Relaxed structures from a DFT study of Sc on Zn's site at the coherent twin boundary on (111) in ZnTe (F-43m)

They can include metastable forms and reference structures, such as a clean host or a free molecule. Learned potentials proposed many of the starting structures, and made any amorphous part.

A guest at one site (ScTe120Zn119, charge +1), relaxed in r2SCAN:
240
Lattice="12.9704 -7.4884 0 0 14.9769 0 0 0 35.3345" pbc="T T T"
Te 6.486 -3.745 2.62
Te 10.793 -3.734 2.605
Te 4.332 -0.005 2.614
Te 8.648 0.001 2.62
Te 10.808 3.744 2.62
Te 2.162 3.755 2.614
Te 6.502 3.754 2.605
Te 0 7.49 2.62
Te 4.324 7.49 2.62
Te 8.646 7.489 2.62
Te 12.962 7.484 2.614
Te 2.162 11.214 2.605
Zn 12.956 -4.984 3.423
Zn 4.338 2.505 3.421
Zn 2.162 13.712 3.421
Zn 6.497 -1.254 3.498
Zn 10.811 -1.242 3.498
Zn 8.651 2.492 3.498
Zn 12.965 2.495 3.498
Zn 6.483 6.246 3.498
Zn 10.798 6.234 3.498
Zn 2.162 6.254 3.498
Zn 4.33 9.984 3.499
Zn 8.644 9.981 3.498
Te 12.864 -4.93 6.114
Te 4.431 2.558 6.113
Te 2.162 13.606 6.113
Te 6.492 -1.251 6.155
Te 10.793 -1.235 6.152
Te 8.666 2.504 6.152
Te 12.968 2.477 6.152
Te 2.162 6.248 6.154
Te 10.803 6.237 6.154
Te 6.502 6.253 6.152
Te 4.327 9.965 6.153
Te 8.629 9.993 6.152
Zn 8.651 -2.497 7.064
Zn 12.955 -2.419 7.075
Sc 2.162 1.249 7.06
Zn 6.559 1.224 7.074
Zn 10.809 1.249 7.062
Zn 12.913 4.94 7.075
Zn 8.644 4.991 7.064
Zn 4.34 5.068 7.075
Zn 2.162 8.74 7.064
Zn 6.485 8.737 7.062
Zn 10.735 8.712 7.074
Zn 4.381 12.43 7.074
Te 8.648 -2.497 9.713
Te 12.967 -2.485 9.718
Te 6.497 1.245 9.718
Te 10.809 1.248 9.711
Te 4.327 5.003 9.718
Te 8.646 4.992 9.713
Te 12.963 4.984 9.718
Te 2.162 8.737 9.713
Te 6.486 8.736 9.711
Te 10.798 8.734 9.718
Te 4.332 12.472 9.717
Te 2.162 1.248 9.841
Zn 12.907 -4.956 10.649
Zn 6.493 -1.253 10.619
Zn 10.799 -1.241 10.616
Zn 4.388 2.533 10.649
Zn 8.659 2.501 10.616
Zn 12.969 2.483 10.616
Zn 2.162 6.249 10.618
Zn 6.495 6.248 10.616
Zn 10.801 6.236 10.619
Zn 4.325 9.972 10.616
Zn 8.636 9.989 10.616
Zn 2.162 13.655 10.649
Te 8.645 -4.992 13.25
Te 10.808 -1.247 13.25
Te 8.65 2.496 13.25
Te 0 9.982 13.25
Te 4.324 9.982 13.25
Te 12.963 -4.988 13.27
Te 6.488 -1.25 13.25
Te 4.332 2.5 13.271
Te 2.162 6.243 13.25
Te 6.487 6.242 13.25
Te 10.807 6.239 13.25
Te 2.162 13.72 13.271
Zn 10.796 -3.737 14.148
Zn 4.332 -0.005 14.143
Zn 8.648 0.002 14.141
Zn 12.969 -0.001 14.141
Zn 10.81 3.742 14.141
Zn 2.162 3.753 14.143
Zn 6.499 3.751 14.148
Zn 4.326 7.488 14.141
Zn 8.647 7.49 14.141
Zn 12.963 7.484 14.143
Zn 2.162 11.217 14.148
Zn 6.484 11.23 14.141
Te 6.485 -3.745 16.777
Te 10.806 -3.743 16.783
Te 0 -0.001 16.779
Te 4.324 -0.001 16.779
Te 8.647 0 16.777
Te 2.162 3.745 16.779
Te 6.488 3.745 16.783
Te 10.809 3.744 16.777
Te 0 7.488 16.778
Te 4.324 7.488 16.777
Te 8.647 7.488 16.778
Te 2.162 11.229 16.783
Zn 10.807 -6.241 17.664
Zn 8.644 -2.495 17.665
Zn 2.162 1.248 17.663
Zn 6.487 1.248 17.664
Zn 10.809 1.248 17.663
Zn -0.001 4.993 17.664
Zn 4.325 4.993 17.664
Zn 8.65 4.993 17.666
Zn 2.162 8.733 17.666
Zn 6.485 8.736 17.663
Zn 0 12.479 17.664
Zn 4.324 12.479 17.664
Te 10.809 -6.241 20.304
Te 4.324 -2.497 20.304
Te 8.646 -2.496 20.305
Te 2.162 1.248 20.303
Te 6.485 1.248 20.304
Te 10.809 1.248 20.303
Te 0 4.992 20.304
Te 4.324 4.992 20.304
Te 8.648 4.992 20.305
Te 2.162 8.735 20.305
Te 6.485 8.736 20.303
Te 0 12.48 20.304
Zn 8.647 -4.993 21.185
Zn 2.162 -1.249 21.185
Zn 6.485 -1.248 21.186
Zn 10.809 -1.248 21.185
Zn 0 2.496 21.185
Zn 4.324 2.496 21.185
Zn 8.647 2.496 21.185
Zn 2.162 6.239 21.186
Zn 6.485 6.24 21.185
Zn 10.809 6.24 21.186
Zn 0 9.984 21.185
Zn 4.324 9.984 21.185
Te 8.647 -4.993 23.828
Te 2.162 -1.248 23.828
Te 6.485 -1.248 23.828
Te 10.808 -1.248 23.828
Te 0 2.496 23.828
Te 4.323 2.496 23.828
Te 8.647 2.496 23.828
Te 2.162 6.24 23.829
Te 6.485 6.24 23.828
Te 10.809 6.24 23.829
Te 0 9.984 23.828
Te 4.323 9.984 23.828
Zn 6.485 -3.745 24.712
Zn 10.808 -3.745 24.712
Zn 0 0 24.712
Zn 4.323 0 24.712
Zn 8.647 0 24.712
Zn 2.162 3.743 24.712
Zn 6.485 3.744 24.712
Zn 10.809 3.744 24.712
Zn 0 7.488 24.712
Zn 4.323 7.488 24.712
Zn 8.647 7.488 24.712
Zn 2.162 11.232 24.712
Te 6.485 -3.744 27.368
Te 10.809 -3.744 27.369
Te 0 0 27.369
Te 4.323 0 27.369
Te 8.647 0 27.368
Te 2.162 3.744 27.369
Te 6.485 3.744 27.369
Te 10.809 3.744 27.368
Te 0 7.489 27.368
Te 4.324 7.489 27.368
Te 8.647 7.489 27.368
Te 2.162 11.233 27.369
Zn 8.647 -4.992 28.248
Zn 2.162 -1.248 28.248
Zn 6.485 -1.248 28.246
Zn 10.809 -1.248 28.248
Zn 0 2.496 28.248
Zn 4.324 2.496 28.248
Zn 8.647 2.496 28.248
Zn 2.162 6.24 28.246
Zn 6.485 6.241 28.248
Zn 10.809 6.241 28.246
Zn 0 9.985 28.248
Zn 4.324 9.985 28.248
Te 8.646 -4.992 30.897
Te 2.162 -1.248 30.897
Te 6.485 -1.247 30.895
Te 10.808 -1.247 30.897
Te 0 2.496 30.897
Te 4.324 2.496 30.897
Te 8.648 2.496 30.897
Te 2.162 6.24 30.895
Te 6.486 6.241 30.897
Te 10.81 6.241 30.895
Te 0 9.984 30.897
Te 4.324 9.984 30.897
Zn 10.808 -6.24 31.767
Zn 4.324 -2.496 31.767
Zn 8.646 -2.495 31.766
Zn 2.162 1.248 31.768
Zn 6.486 1.248 31.767
Zn 10.809 1.248 31.77
Zn 0 4.993 31.767
Zn 4.324 4.993 31.767
Zn 8.648 4.993 31.766
Zn 2.162 8.735 31.766
Zn 6.485 8.737 31.77
Zn 0 12.481 31.767
Te 10.807 -6.239 34.422
Te 4.324 -2.497 34.422
Te 8.643 -2.493 34.42
Te 2.162 1.248 34.424
Te 6.487 1.249 34.422
Te 10.809 1.248 34.425
Te -0.001 4.994 34.422
Te 4.325 4.994 34.422
Te 8.652 4.995 34.42
Te 2.162 8.732 34.42
Te 6.485 8.737 34.425
Te 0 12.479 34.422
Zn 6.485 -3.745 35.296
Zn 10.804 -3.741 35.283
Zn 4.326 -0.001 35.286
Zn 8.648 0.001 35.296
Zn 2.162 3.747 35.286
Zn 6.491 3.747 35.283
Zn 10.809 3.744 35.296
Zn 0 7.489 35.296
Zn 4.324 7.489 35.296
Zn 8.647 7.489 35.296
Zn 12.969 7.488 35.286
Zn 2.162 11.227 35.283

A guest at one site (ScTe120Zn119, charge +1), relaxed in r2SCAN:
240
Lattice="12.9704 -7.4884 0 0 14.9769 0 0 0 35.3345" pbc="T T T"
Te 10.806 -3.742 2.618
Te 0 0 2.62
Te 4.324 0 2.623
Te 8.647 0 2.62
Te 12.967 0.002 2.618
Te 2.162 3.745 2.623
Te 6.486 3.744 2.623
Te 10.812 3.746 2.618
Te 4.324 7.489 2.62
Te 8.65 7.49 2.618
Te 2.162 11.229 2.618
Te 6.485 11.229 2.618
Zn 8.647 -4.992 3.492
Zn 12.966 -4.991 3.483
Zn 6.487 -1.253 3.483
Zn 10.809 -1.248 3.493
Zn 4.324 2.496 3.489
Zn 8.652 2.497 3.483
Zn 2.159 6.244 3.483
Zn 6.489 6.244 3.483
Zn 10.809 6.241 3.493
Zn 0 9.985 3.492
Zn 4.324 9.984 3.493
Zn 2.16 13.724 3.483
Te 8.647 -4.992 6.148
Te 12.955 -4.985 6.142
Te 6.487 -1.265 6.142
Te 8.662 2.503 6.142
Te 2.148 6.25 6.142
Te 6.5 6.25 6.142
Te 0 9.985 6.148
Te 2.161 13.712 6.142
Te 10.807 -1.247 6.15
Te 4.324 2.496 6.162
Te 10.811 6.242 6.15
Te 4.324 9.982 6.15
Zn 8.653 -2.501 7.035
Zn 12.965 -2.493 7.032
Zn 2.136 1.234 6.963
Zn 6.511 1.234 6.963
Zn 10.816 1.246 7.035
Zn 4.324 5.022 6.962
Zn 8.653 4.996 7.031
Zn 12.965 4.987 7.035
Zn 2.16 8.744 7.035
Zn 6.487 8.744 7.035
Zn 10.801 8.735 7.035
Zn 4.324 12.474 7.031
Te 8.664 -2.511 9.699
Te 12.963 -2.492 9.698
Te 2.035 1.175 9.66
Te 6.612 1.175 9.659
Te 10.83 1.241 9.699
Te 8.655 4.997 9.697
Te 12.953 4.977 9.699
Te 4.324 5.139 9.659
Te 10.787 8.73 9.699
Te 2.157 8.759 9.699
Te 6.49 8.759 9.699
Te 4.324 12.472 9.697
Sc 4.323 2.497 10.535
Zn 8.647 -4.992 10.611
Zn 12.89 -4.963 10.622
Zn 6.5 -1.333 10.622
Zn 10.804 -1.245 10.608
Zn 8.728 2.526 10.622
Zn 10.813 6.243 10.608
Zn 2.096 6.296 10.622
Zn 6.551 6.295 10.622
Zn 0 9.985 10.611
Zn 4.323 9.979 10.608
Zn 2.147 13.644 10.622
Te 8.647 -4.992 13.248
Te 10.811 -1.249 13.245
Te 10.807 6.239 13.246
Te 0 9.985 13.248
Te 4.324 9.987 13.245
Te 12.96 -4.996 13.252
Te 6.494 -1.256 13.252
Te 4.324 2.496 13.329
Te 8.658 2.493 13.252
Te 2.159 6.251 13.252
Te 6.488 6.251 13.252
Te 2.154 13.721 13.252
Zn 10.798 -3.74 14.147
Zn 8.657 -0.006 14.145
Zn 12.961 0.006 14.146
Zn 10.819 3.749 14.146
Zn 4.323 7.5 14.145
Zn 8.656 7.495 14.146
Zn 12.96 7.483 14.145
Zn 2.161 11.221 14.147
Zn 6.486 11.221 14.146
Zn 4.324 -0.062 14.167
Zn 2.109 3.775 14.166
Zn 6.539 3.775 14.167
Te 6.485 -3.746 16.781
Te 10.807 -3.744 16.782
Te 4.323 -0.005 16.791
Te 8.649 -0.002 16.779
Te 2.157 3.747 16.791
Te 6.49 3.747 16.792
Te 10.81 3.744 16.782
Te -0.001 7.489 16.781
Te 4.323 7.491 16.779
Te 8.648 7.489 16.781
Te 12.968 7.487 16.779
Te 2.161 11.231 16.782
Zn 10.808 -6.239 17.671
Zn 8.646 -2.498 17.671
Zn 12.961 -2.491 17.675
Zn 2.155 1.244 17.67
Zn 6.491 1.244 17.67
Zn 10.809 1.249 17.671
Zn 4.323 4.999 17.67
Zn 8.656 4.997 17.675
Zn 2.16 8.736 17.671
Zn 6.486 8.736 17.671
Zn 0.001 12.479 17.671
Zn 4.323 12.47 17.675
Te 10.809 -6.241 20.308
Te 4.323 -2.498 20.311
Te 8.647 -2.496 20.308
Te 2.161 1.248 20.306
Te 6.485 1.248 20.306
Te 10.809 1.248 20.308
Te -0.001 4.993 20.311
Te 4.323 4.992 20.306
Te 8.648 4.993 20.311
Te 2.162 8.736 20.308
Te 6.485 8.736 20.308
Te 0 12.481 20.308
Zn 8.647 -4.993 21.193
Zn 2.161 -1.249 21.193
Zn 6.486 -1.249 21.193
Zn 10.807 -1.248 21.194
Zn -0.001 2.496 21.193
Zn 4.323 2.496 21.191
Zn 8.648 2.496 21.193
Zn 2.161 6.241 21.193
Zn 6.485 6.241 21.193
Zn 10.81 6.241 21.194
Zn 0 9.984 21.193
Zn 4.323 9.983 21.194
Te 8.647 -4.993 23.833
Te 2.161 -1.248 23.833
Te 6.485 -1.248 23.833
Te 10.808 -1.248 23.834
Te 0 2.496 23.833
Te 4.323 2.496 23.831
Te 8.646 2.496 23.833
Te 2.162 6.24 23.833
Te 6.485 6.24 23.833
Te 10.809 6.24 23.834
Te 0 9.984 23.833
Te 4.323 9.984 23.834
Zn 6.485 -3.745 24.72
Zn 10.808 -3.745 24.72
Zn 0 0 24.721
Zn 4.323 0 24.72
Zn 8.647 0 24.721
Zn 2.162 3.744 24.72
Zn 6.485 3.744 24.72
Zn 10.808 3.744 24.72
Zn 0 7.488 24.72
Zn 4.323 7.488 24.721
Zn 8.646 7.488 24.72
Zn 2.161 11.232 24.72
Te 6.485 -3.744 27.373
Te 10.809 -3.745 27.373
Te 0 0 27.374
Te 4.323 0 27.373
Te 8.647 0 27.374
Te 2.162 3.744 27.373
Te 6.485 3.744 27.373
Te 10.808 3.744 27.373
Te 0 7.488 27.373
Te 4.323 7.488 27.374
Te 8.647 7.488 27.373
Te 2.162 11.233 27.373
Zn 8.647 -4.992 28.256
Zn 2.162 -1.248 28.256
Zn 6.485 -1.248 28.256
Zn 10.809 -1.248 28.256
Zn 0 2.496 28.256
Zn 4.324 2.496 28.256
Zn 8.647 2.496 28.256
Zn 2.162 6.24 28.256
Zn 6.485 6.24 28.256
Zn 10.808 6.24 28.256
Zn 0 9.984 28.256
Zn 4.324 9.985 28.256
Te 8.647 -4.992 30.901
Te 2.162 -1.248 30.902
Te 6.485 -1.248 30.902
Te 10.809 -1.249 30.902
Te 0 2.496 30.902
Te 4.323 2.496 30.902
Te 8.646 2.496 30.902
Te 2.162 6.24 30.902
Te 6.485 6.24 30.902
Te 10.808 6.24 30.902
Te 0 9.984 30.901
Te 4.323 9.985 30.902
Zn 10.809 -6.241 31.776
Zn 4.323 -2.496 31.777
Zn 8.647 -2.496 31.776
Zn 2.162 1.248 31.777
Zn 6.485 1.248 31.777
Zn 10.809 1.248 31.776
Zn 0.001 4.992 31.777
Zn 4.323 4.992 31.777
Zn 8.646 4.992 31.777
Zn 2.162 8.736 31.776
Zn 6.485 8.736 31.776
Zn 0 12.481 31.776
Te 10.809 -6.24 34.427
Te 4.324 -2.495 34.428
Te 8.646 -2.496 34.427
Te 2.162 1.248 34.429
Te 6.485 1.248 34.429
Te 10.808 1.248 34.427
Te 0.001 4.992 34.428
Te 4.324 4.992 34.429
Te 8.646 4.992 34.428
Te 2.162 8.736 34.427
Te 6.485 8.736 34.427
Te 0.001 12.481 34.427
Zn 6.485 -3.745 35.298
Zn 10.808 -3.744 35.298
Zn 0 0 35.299
Zn 4.324 0.001 35.301
Zn 8.647 0 35.299
Zn 2.163 3.744 35.301
Zn 6.485 3.744 35.301
Zn 10.809 3.745 35.298
Zn -0.001 7.489 35.298
Zn 4.324 7.489 35.299
Zn 8.648 7.489 35.298
Zn 2.162 11.232 35.298

A guest at one site (ScTe120Zn119, charge +1), relaxed in r2SCAN:
240
Lattice="12.9704 -7.4884 0 0 14.9769 0 0 0 35.3345" pbc="T T T"
Te 10.791 -3.738 2.623
Te 4.323 -0.126 2.583
Te 8.656 -0.005 2.623
Te 12.956 0.012 2.623
Te 2.053 3.807 2.583
Te 6.595 3.807 2.583
Te 10.827 3.751 2.623
Te 4.324 7.498 2.623
Te 8.662 7.5 2.623
Te 12.962 7.484 2.623
Te 2.159 11.214 2.623
Te 6.489 11.214 2.623
Zn 8.647 -4.993 3.528
Zn 12.897 -5.02 3.54
Zn 6.546 -1.297 3.539
Zn 10.815 -1.252 3.529
Sc 4.324 2.496 3.518
Zn 8.721 2.468 3.539
Zn 10.803 6.237 3.53
Zn 2.15 6.318 3.539
Zn 6.498 6.318 3.54
Zn 0 9.985 3.528
Zn 4.324 9.992 3.529
Zn 2.1 13.678 3.54
Te 8.647 -4.992 6.167
Te 12.961 -4.988 6.173
Te 6.487 -1.258 6.173
Te 10.808 -1.247 6.168
Te 8.657 2.5 6.173
Te 2.154 6.247 6.173
Te 6.494 6.247 6.173
Te 10.811 6.241 6.168
Te 0.001 9.985 6.167
Te 4.324 9.983 6.168
Te 2.161 13.719 6.173
Te 4.324 2.496 6.297
Zn 8.655 -2.503 7.072
Zn 12.961 -2.49 7.076
Zn 2.099 1.212 7.106
Zn 6.549 1.211 7.107
Zn 10.819 1.245 7.072
Zn 8.657 4.998 7.076
Zn 12.963 4.985 7.072
Zn 4.324 5.065 7.106
Zn 2.16 8.747 7.072
Zn 6.488 8.747 7.072
Zn 10.799 8.733 7.072
Zn 4.324 12.47 7.076
Te 4.323 -2.497 9.719
Te 8.649 -2.498 9.717
Te 2.154 1.243 9.737
Te 6.493 1.243 9.738
Te 10.811 1.247 9.717
Te 0 4.992 9.719
Te 4.324 5.001 9.737
Te 8.647 4.993 9.719
Te 12.968 4.99 9.717
Te 2.161 8.739 9.717
Te 6.486 8.739 9.717
Te 10.806 8.735 9.717
Zn 8.647 -4.993 10.612
Zn 12.959 -4.989 10.618
Zn 6.488 -1.26 10.618
Zn 10.807 -1.247 10.612
Zn 4.323 2.496 10.611
Zn 8.658 2.499 10.618
Zn 2.153 6.248 10.618
Zn 6.493 6.249 10.618
Zn 10.81 6.241 10.612
Zn 0 9.984 10.612
Zn 4.323 9.983 10.612
Zn 2.158 13.717 10.618
Te 8.647 -4.992 13.247
Te 10.809 -1.248 13.247
Te 4.324 2.496 13.246
Te 10.809 6.241 13.247
Te 0 9.985 13.247
Te 4.324 9.984 13.247
Te 12.969 -4.992 13.251
Te 6.486 -1.25 13.251
Te 8.649 2.497 13.251
Te 2.161 6.242 13.251
Te 6.487 6.242 13.251
Te 2.161 13.727 13.251
Zn 10.807 -3.743 14.134
Zn -0.001 -0.001 14.134
Zn 4.324 -0.001 14.133
Zn 8.648 -0.001 14.134
Zn 12.968 0.001 14.134
Zn 2.161 3.745 14.133
Zn 6.486 3.745 14.133
Zn 10.811 3.746 14.135
Zn 4.324 7.49 14.134
Zn 8.649 7.49 14.134
Zn 2.162 11.23 14.134
Zn 6.485 11.23 14.134
Te 6.485 -3.745 16.774
Te 10.808 -3.744 16.774
Te 0 0 16.774
Te 4.323 0 16.772
Te 8.647 0 16.773
Te 2.162 3.744 16.772
Te 6.485 3.744 16.772
Te 10.809 3.744 16.774
Te -0.001 7.489 16.774
Te 4.323 7.488 16.774
Te 8.647 7.489 16.774
Te 2.162 11.232 16.774
Zn 10.809 -6.24 17.655
Zn 4.323 -2.496 17.654
Zn 8.646 -2.496 17.655
Zn 2.162 1.248 17.655
Zn 6.485 1.248 17.655
Zn 10.808 1.248 17.655
Zn 0 4.992 17.654
Zn 4.323 4.992 17.655
Zn 8.647 4.992 17.654
Zn 2.161 8.736 17.655
Zn 6.485 8.736 17.655
Zn 0 12.481 17.655
Te 10.809 -6.24 20.298
Te 4.324 -2.496 20.298
Te 8.647 -2.496 20.298
Te 2.162 1.248 20.298
Te 6.485 1.248 20.298
Te 10.809 1.248 20.298
Te 0 4.992 20.298
Te 4.324 4.992 20.298
Te 8.647 4.992 20.298
Te 2.162 8.736 20.298
Te 6.485 8.736 20.298
Te 0 12.481 20.298
Zn 8.647 -4.992 21.176
Zn 2.162 -1.248 21.176
Zn 6.485 -1.248 21.176
Zn 10.809 -1.248 21.176
Zn 0 2.496 21.176
Zn 4.324 2.496 21.176
Zn 8.647 2.496 21.176
Zn 2.162 6.24 21.176
Zn 6.486 6.24 21.176
Zn 10.809 6.24 21.176
Zn 0 9.985 21.176
Zn 4.324 9.985 21.176
Te 8.647 -4.992 23.823
Te 2.162 -1.248 23.823
Te 6.485 -1.248 23.822
Te 10.809 -1.248 23.823
Te 0 2.496 23.823
Te 4.323 2.496 23.823
Te 8.647 2.496 23.823
Te 2.161 6.24 23.823
Te 6.486 6.24 23.823
Te 10.809 6.24 23.823
Te 0 9.984 23.823
Te 4.323 9.985 23.823
Zn 6.485 -3.745 24.703
Zn 10.808 -3.744 24.703
Zn 0 0 24.702
Zn 4.323 0 24.703
Zn 8.647 0 24.701
Zn 2.162 3.744 24.703
Zn 6.485 3.744 24.703
Zn 10.809 3.744 24.703
Zn 0 7.488 24.703
Zn 4.323 7.488 24.702
Zn 8.647 7.489 24.703
Zn 2.162 11.232 24.703
Te 6.486 -3.745 27.364
Te 10.808 -3.744 27.364
Te 0.001 0 27.362
Te 4.324 0 27.364
Te 8.646 0 27.362
Te 2.162 3.744 27.364
Te 6.486 3.744 27.364
Te 10.81 3.744 27.364
Te 0 7.489 27.364
Te 4.324 7.488 27.362
Te 8.648 7.489 27.364
Te 2.162 11.232 27.364
Zn 8.647 -4.992 28.242
Zn 2.162 -1.248 28.239
Zn 6.486 -1.248 28.239
Zn 10.808 -1.247 28.238
Zn 0 2.496 28.239
Zn 4.324 2.496 28.24
Zn 8.648 2.496 28.239
Zn 2.162 6.241 28.239
Zn 6.486 6.241 28.239
Zn 10.81 6.241 28.238
Zn 0 9.985 28.242
Zn 4.324 9.983 28.238
Te 8.647 -4.992 30.895
Te 12.969 -4.992 30.892
Te 6.486 -1.25 30.892
Te 10.804 -1.245 30.89
Te 4.324 2.496 30.894
Te 8.649 2.497 30.892
Te 2.161 6.242 30.892
Te 6.487 6.242 30.892
Te 10.814 6.243 30.89
Te 0 9.985 30.895
Te 4.324 9.979 30.89
Te 2.161 13.727 30.892
Zn 10.808 -6.24 31.766
Zn 8.647 -2.497 31.766
Zn 12.965 -2.493 31.752
Zn 2.16 1.247 31.755
Zn 6.488 1.247 31.754
Zn 10.81 1.249 31.766
Zn 4.324 4.995 31.755
Zn 8.652 4.995 31.752
Zn 2.161 8.737 31.766
Zn 6.486 8.737 31.766
Zn 0 12.48 31.766
Zn 4.324 12.475 31.752
Te 10.807 -6.24 34.424
Te 8.647 -2.497 34.424
Te 12.954 -2.486 34.409
Te 2.153 1.243 34.417
Te 6.494 1.243 34.417
Te 10.81 1.248 34.424
Te 4.324 5.002 34.417
Te 8.664 5.002 34.409
Te 2.161 8.738 34.424
Te 6.486 8.738 34.424
Te 0 12.48 34.424
Te 4.324 12.462 34.409
Zn 4.324 -0.016 35.227
Zn 2.148 3.753 35.225
Zn 6.5 3.752 35.226
Zn 6.491 -3.745 35.303
Zn 10.805 -3.748 35.303
Zn 8.658 -0.006 35.301
Zn 10.812 3.74 35.303
Zn 0.002 7.494 35.303
Zn 4.324 7.501 35.301
Zn 8.645 7.494 35.303
Zn 12.959 7.482 35.3
Zn 2.157 11.232 35.303
